Relaxed structures: P213 ZrOS(100) on I4/mmm Sr3Ti2O7(001)

1 cell of ZrOS(100) on 2 of Sr3Ti2O7(001), with [001] along [1-10]; the film is strained by −3.5% and −3.5% in the plane and +3.9% along its normal. The learned potential PET-MAD placed the film on the substrate, for up to three pairs of terminations. DFT then relaxed up to 6 Å on each side of the interface, with the rest of the substrate held and the rest of the film rigid, and the same atoms of each slab alone.

The interface (42 O, 14 S, 12 Sr, 8 Ti and 14 Zr atoms), relaxed in r2SCAN+rVV10:
90
Lattice="3.896 3.896 0 -3.896 3.896 0 0 0 53.76" pbc="T T F"
O -0.004 3.893 7.125
O 3.892 3.893 7.125
Sr -1.94 1.951 7.325
Sr -1.94 5.848 7.325
Ti -3.891 3.898 9.034
Ti 0.005 3.898 9.034
O -0.001 1.946 9.074
O -1.949 3.894 9.074
O 1.947 3.894 9.074
O -0.001 5.842 9.074
O -0.002 3.894 11.041
O 3.894 3.894 11.041
Sr -1.943 1.949 11.056
Sr -1.943 5.845 11.056
Ti 0 0 13.011
O 0 1.948 12.981
O -1.948 3.896 12.981
Ti 0 3.896 13.011
O 1.948 3.896 12.981
O 0 5.844 12.981
Sr -1.948 1.948 14.779
Sr 1.948 1.948 14.779
O 0 0 14.967
O 0 3.896 14.967
O -1.948 1.948 17.254
O 1.948 1.948 17.254
Sr 0 0 17.442
Sr 0 3.896 17.442
Ti -1.948 1.948 19.211
O 0 1.948 19.24
Ti 1.948 1.948 19.211
O -1.948 3.896 19.24
O 1.948 3.896 19.24
O 0 5.844 19.24
O 1.995 2.002 21.207
Sr 0.007 3.896 21.21
O 1.911 5.807 21.168
Sr -0.002 7.777 21.197
O 0.026 1.992 23.083
O -2.018 3.919 23.062
Ti -1.951 5.803 23.079
Ti -1.91 1.925 23.238
O 2.009 3.858 23.274
O -0.033 5.756 23.255
O -1.858 2.134 25.005
Sr 0.061 7.694 24.995
Sr 0.057 3.883 25.081
O 1.743 1.808 25.346
O 0.002 5.169 27.272
Zr -1.859 5.732 27.341
S 2.727 4.233 27.603
S -2.041 3.572 28.591
O 0.627 2.422 28.705
Zr 0.543 4.391 29.098
Zr 0.079 0.912 30.033
O 1.983 4.998 30.462
S -0.724 6.179 30.543
S 0.003 3.012 31.561
O -2.72 4.195 31.664
Zr 1.391 6.107 32.108
Zr -2.04 5.656 32.966
S 2.612 4.27 33.546
O -0.061 5.466 33.456
S -1.988 3.567 34.501
O 0.712 2.342 34.592
Zr 0.519 4.321 35.08
Zr 0.043 0.904 35.932
O 1.959 4.99 36.417
S -0.714 6.186 36.509
S -0.01 2.994 37.466
O -2.708 4.217 37.555
Zr 1.376 6.132 38.042
Zr -2.04 5.656 38.895
O -0.061 5.466 39.384
S 2.612 4.27 39.474
S -1.988 3.567 40.429
O 0.712 2.342 40.52
Zr 0.519 4.321 41.008
Zr 0.063 0.89 41.861
O 1.974 4.995 42.322
S -0.725 6.175 42.421
S -0.011 3 43.417
O -2.722 4.204 43.521
Zr 1.376 6.119 43.934
Zr -2.129 5.644 44.886
O -0.124 5.529 45.273
S 2.586 4.311 45.358
S -1.917 3.497 46.48
O 0.909 2.377 46.612
Zr 0.49 4.216 46.645

The strained slab of P213 ZrOS(100) alone (14 O, 14 S and 14 Zr atoms), relaxed in r2SCAN+rVV10:
42
Lattice="3.896 3.896 0 -3.896 3.896 0 0 0 33.6" pbc="T T F"
Zr -1.913 5.675 7.136
O -0.073 5.277 7.174
S 2.68 4.196 7.306
S -2.016 3.574 8.427
O 0.685 2.392 8.533
Zr 0.553 4.394 8.882
Zr 0.074 0.894 9.851
O 1.987 4.995 10.258
S -0.704 6.175 10.371
S 0.012 3 11.369
O -2.713 4.192 11.478
Zr 1.401 6.101 11.919
Zr -2.028 5.649 12.779
O -0.049 5.46 13.269
S 2.623 4.264 13.359
S -1.976 3.56 14.314
O 0.724 2.336 14.405
Zr 0.531 4.315 14.893
Zr 0.055 0.898 15.745
O 1.971 4.983 16.23
S -0.702 6.179 16.322
S 0.002 2.987 17.279
O -2.696 4.21 17.368
Zr 1.388 6.126 17.855
Zr -2.028 5.649 18.708
O -0.049 5.46 19.197
S 2.623 4.264 19.287
S -1.976 3.56 20.243
O 0.724 2.336 20.333
Zr 0.531 4.315 20.822
Zr 0.075 0.884 21.674
O 1.985 4.988 22.135
S -0.713 6.169 22.234
S 0.001 2.994 23.231
O -2.71 4.197 23.334
Zr 1.388 6.113 23.747
Zr -2.117 5.638 24.699
O -0.112 5.523 25.086
S 2.597 4.305 25.171
S -1.905 3.491 26.293
O 0.921 2.371 26.425
Zr 0.502 4.209 26.458

The interface (42 O, 14 S, 12 Sr, 8 Ti and 14 Zr atoms), relaxed in r2SCAN+rVV10:
90
Lattice="3.896 3.896 0 -3.896 3.896 0 0 0 53.76" pbc="T T F"
O -0.004 3.893 7.008
O 3.892 3.893 7.008
Sr -1.94 1.951 7.208
Sr -1.94 5.848 7.208
Ti -3.891 3.898 8.917
Ti 0.005 3.898 8.917
O -0.001 1.946 8.956
O -1.949 3.894 8.956
O 1.947 3.894 8.956
O -0.001 5.842 8.956
Sr -1.943 1.949 10.939
O -0.002 3.894 10.924
O 3.894 3.894 10.924
Sr -1.943 5.845 10.939
Ti 0 0 12.893
O 0 1.948 12.864
O -1.948 3.896 12.864
Ti 0 3.896 12.893
O 1.948 3.896 12.864
O 0 5.844 12.864
Sr -1.948 1.948 14.662
Sr 1.948 1.948 14.662
O 0 0 14.85
O 0 3.896 14.85
O -1.948 1.948 17.137
O 1.948 1.948 17.137
Sr 0 0 17.325
Sr 0 3.896 17.325
Ti -1.948 1.948 19.094
O 0 1.948 19.123
Ti 1.948 1.948 19.094
O -1.948 3.896 19.123
O 1.948 3.896 19.123
O 0 5.844 19.123
O 1.865 1.887 21.088
O -1.889 1.992 21.052
Sr -3.882 3.906 21.069
Sr -0.003 3.884 21.108
Ti -1.889 5.846 22.94
O -0.022 5.968 22.874
O 1.883 3.871 22.952
Ti 1.97 5.785 23.126
O 0.048 1.876 23.207
O -1.802 3.945 23.168
Sr -3.745 3.82 24.842
O 1.646 5.726 24.869
Sr 0.008 3.775 25.059
O 2.22 2.297 25.43
O -1.696 3.943 26.951
S -0.374 1.396 27.11
Zr -1.857 5.862 27.405
Zr -2.091 2.604 28.431
O -0.238 6.591 28.59
S 0.946 3.946 28.809
S -2.207 4.65 29.922
O -1.023 1.935 30.056
Zr 3.082 3.822 30.316
Zr -0.322 3.408 31.313
O 1.667 3.234 31.721
S 0.416 5.935 31.839
S -0.275 1.335 32.812
O -1.472 4.006 32.903
Zr -1.664 5.986 33.391
Zr -2.14 2.569 34.243
O -0.225 6.654 34.729
S 0.999 3.954 34.821
S -2.193 4.658 35.777
O -0.995 1.985 35.867
Zr 3.089 3.901 36.354
Zr -0.327 3.424 37.206
O 1.652 3.235 37.695
S 0.428 5.935 37.785
S -0.275 1.335 38.741
O -1.472 4.006 38.831
Zr -1.664 5.986 39.32
Zr -2.14 2.569 40.171
S 0.999 3.954 40.749
O -0.225 6.654 40.657
S -2.188 4.643 41.723
O -0.99 2.003 41.809
Zr 3.068 3.92 42.246
Zr -0.391 3.409 43.234
O 1.632 3.192 43.561
S 0.433 5.885 43.638
S -0.242 1.239 44.628
O -1.507 3.984 44.95
Zr -1.641 6.079 45.248
Zr 1.619 6.122 45.882
O -0.121 6.527 46.497
S 1.045 3.778 46.769

The strained slab of P213 ZrOS(100) alone (14 O, 14 S and 14 Zr atoms), relaxed in r2SCAN+rVV10:
42
Lattice="3.896 3.896 0 -3.896 3.896 0 0 0 33.6" pbc="T T F"
S -0.444 1.352 6.857
O -1.589 4.103 7.086
Zr 1.907 1.958 7.661
Zr -2.044 2.587 8.343
O -0.239 6.606 8.634
S 0.906 3.973 8.954
S -2.236 4.667 9.937
O -1.035 1.958 10.025
Zr 3.078 3.835 10.35
Zr -0.313 3.404 11.329
O 1.667 3.235 11.767
S 0.418 5.939 11.864
S -0.274 1.332 12.832
O -1.47 4.003 12.923
Zr -1.663 5.982 13.411
Zr -2.139 2.566 14.263
O -0.223 6.651 14.748
S 1 3.951 14.84
S -2.192 4.655 15.797
O -0.994 1.982 15.886
Zr 3.09 3.898 16.373
Zr -0.326 3.421 17.226
O 1.653 3.231 17.715
S 0.429 5.932 17.805
S -0.274 1.332 18.76
O -1.47 4.003 18.851
Zr -1.663 5.982 19.339
Zr -2.139 2.566 20.191
O -0.223 6.651 20.677
S 1 3.951 20.769
S -2.187 4.639 21.742
O -0.989 2 21.829
Zr 3.069 3.916 22.265
Zr -0.39 3.406 23.254
O 1.633 3.189 23.581
S 0.434 5.882 23.658
S -0.241 1.236 24.648
O -1.505 3.981 24.97
Zr -1.64 6.075 25.267
Zr 1.62 6.119 25.902
O -0.12 6.524 26.516
S 1.046 3.774 26.789

The interface (42 O, 14 S, 12 Sr, 8 Ti and 14 Zr atoms), relaxed in r2SCAN+rVV10:
90
Lattice="3.896 3.896 0 -3.896 3.896 0 0 0 56" pbc="T T F"
O -0.004 3.893 7.178
O 3.892 3.893 7.178
Sr -1.94 1.951 7.379
Sr -1.94 5.848 7.379
O -0.001 1.946 9.127
Ti -3.891 3.898 9.088
O -1.949 3.894 9.127
Ti 0.005 3.898 9.088
O 1.947 3.894 9.127
O -0.001 5.842 9.127
Sr -1.943 1.949 11.11
O -0.002 3.894 11.095
O 3.894 3.894 11.095
Sr -1.943 5.845 11.11
O 0 1.948 13.035
O -1.948 3.896 13.035
O 1.948 3.896 13.035
O 0 5.844 13.035
Ti 0 0 13.064
Ti 0 3.896 13.064
Sr -1.948 1.948 14.832
Sr 1.948 1.948 14.832
O 0 0 15.021
O 0 3.896 15.021
O -1.948 1.948 17.308
O 1.948 1.948 17.308
Sr 0 0 17.496
Sr 0 3.896 17.496
Ti -1.948 1.948 19.264
O 0 1.948 19.294
Ti 1.948 1.948 19.264
O -1.948 3.896 19.294
O 1.948 3.896 19.294
O 0 5.844 19.294
O 1.935 1.957 21.249
O -1.875 1.916 21.252
Sr 0.006 3.898 21.312
Sr 0.001 7.778 21.306
Ti -1.939 1.944 23.062
O 0.076 5.877 23.173
O -1.888 3.828 23.285
O -0.023 1.895 23.364
O 1.915 3.946 23.375
Ti -1.974 5.817 23.375
O -1.721 5.775 25.099
Sr 0.071 4.053 25.33
Sr -0.071 7.63 25.308
O 1.078 5.964 26.52
S 0.189 1.881 27.101
O 2.038 3.739 27.976
Zr 1.941 5.664 28.29
Zr 1.322 2.468 29.327
O -0.609 2.726 29.711
S -3.231 3.781 29.747
S 1.359 4.556 30.822
O -1.308 5.736 30.84
Zr -1.184 3.769 31.361
Zr 3.215 3.282 32.193
O -2.606 3.103 32.705
S 0.087 1.901 32.768
S -0.621 5.092 33.734
O 2.079 3.868 33.824
Zr 1.886 5.847 34.312
Zr 1.41 2.43 35.164
O -0.57 2.619 35.65
S -3.243 3.815 35.742
S 1.357 4.519 36.699
O -1.341 5.742 36.788
Zr -1.153 3.762 37.275
Zr 3.223 3.285 38.127
O -2.59 3.096 38.617
S 0.083 1.9 38.706
S -0.621 5.092 39.662
O 2.079 3.868 39.753
Zr 1.886 5.847 40.241
Zr 1.41 2.43 41.093
O -0.57 2.619 41.578
S -3.243 3.815 41.67
S 1.349 4.545 42.6
O -1.349 5.738 42.743
Zr -1.159 3.751 43.201
Zr 3.267 3.299 44.02
S 0.092 1.946 44.562
O -2.574 3.2 44.627
O 2.041 3.996 45.472
S -0.636 5.257 45.839
Zr -1.902 1.975 46.219
Zr 1.307 2.751 46.896
O -0.573 2.719 47.399
S 1.949 4.364 48.451

The strained slab of P213 ZrOS(100) alone (14 O, 14 S and 14 Zr atoms), relaxed in r2SCAN+rVV10:
42
Lattice="3.896 3.896 0 -3.896 3.896 0 0 0 34.56" pbc="T T F"
S 0.124 2.312 6.523
O 2.316 3.761 7.601
Zr -1.524 1.749 8.056
Zr 1.585 2.408 8.765
S -2.917 3.654 9.161
O -0.283 2.423 9.509
S 1.557 4.409 10.425
O -1.1 5.633 10.374
Zr -0.973 3.676 10.954
Zr -0.518 7.051 11.775
O -2.43 2.975 12.247
S 0.265 1.769 12.381
S -0.454 4.967 13.31
O 2.246 3.742 13.401
Zr 2.053 5.721 13.889
Zr 1.577 2.304 14.741
O -0.403 2.494 15.227
S -3.075 3.69 15.318
S 1.524 4.394 16.275
O -1.174 5.617 16.364
Zr -0.986 3.637 16.852
Zr -0.506 7.056 17.704
O -2.423 2.97 18.193
S 0.25 1.775 18.283
S -0.454 4.967 19.239
O 2.246 3.742 19.329
Zr 2.053 5.721 19.818
Zr 1.577 2.304 20.669
O -0.403 2.494 21.155
S -3.075 3.69 21.247
S 1.516 4.42 22.177
O -1.182 5.612 22.32
Zr -0.992 3.626 22.778
Zr -0.462 7.07 23.596
S 0.259 1.821 24.139
O -2.406 3.075 24.204
O 2.208 3.87 25.049
S -0.469 5.131 25.416
Zr -1.735 1.85 25.796
Zr 1.474 2.626 26.473
O -0.406 2.594 26.975
S 2.116 4.238 28.028
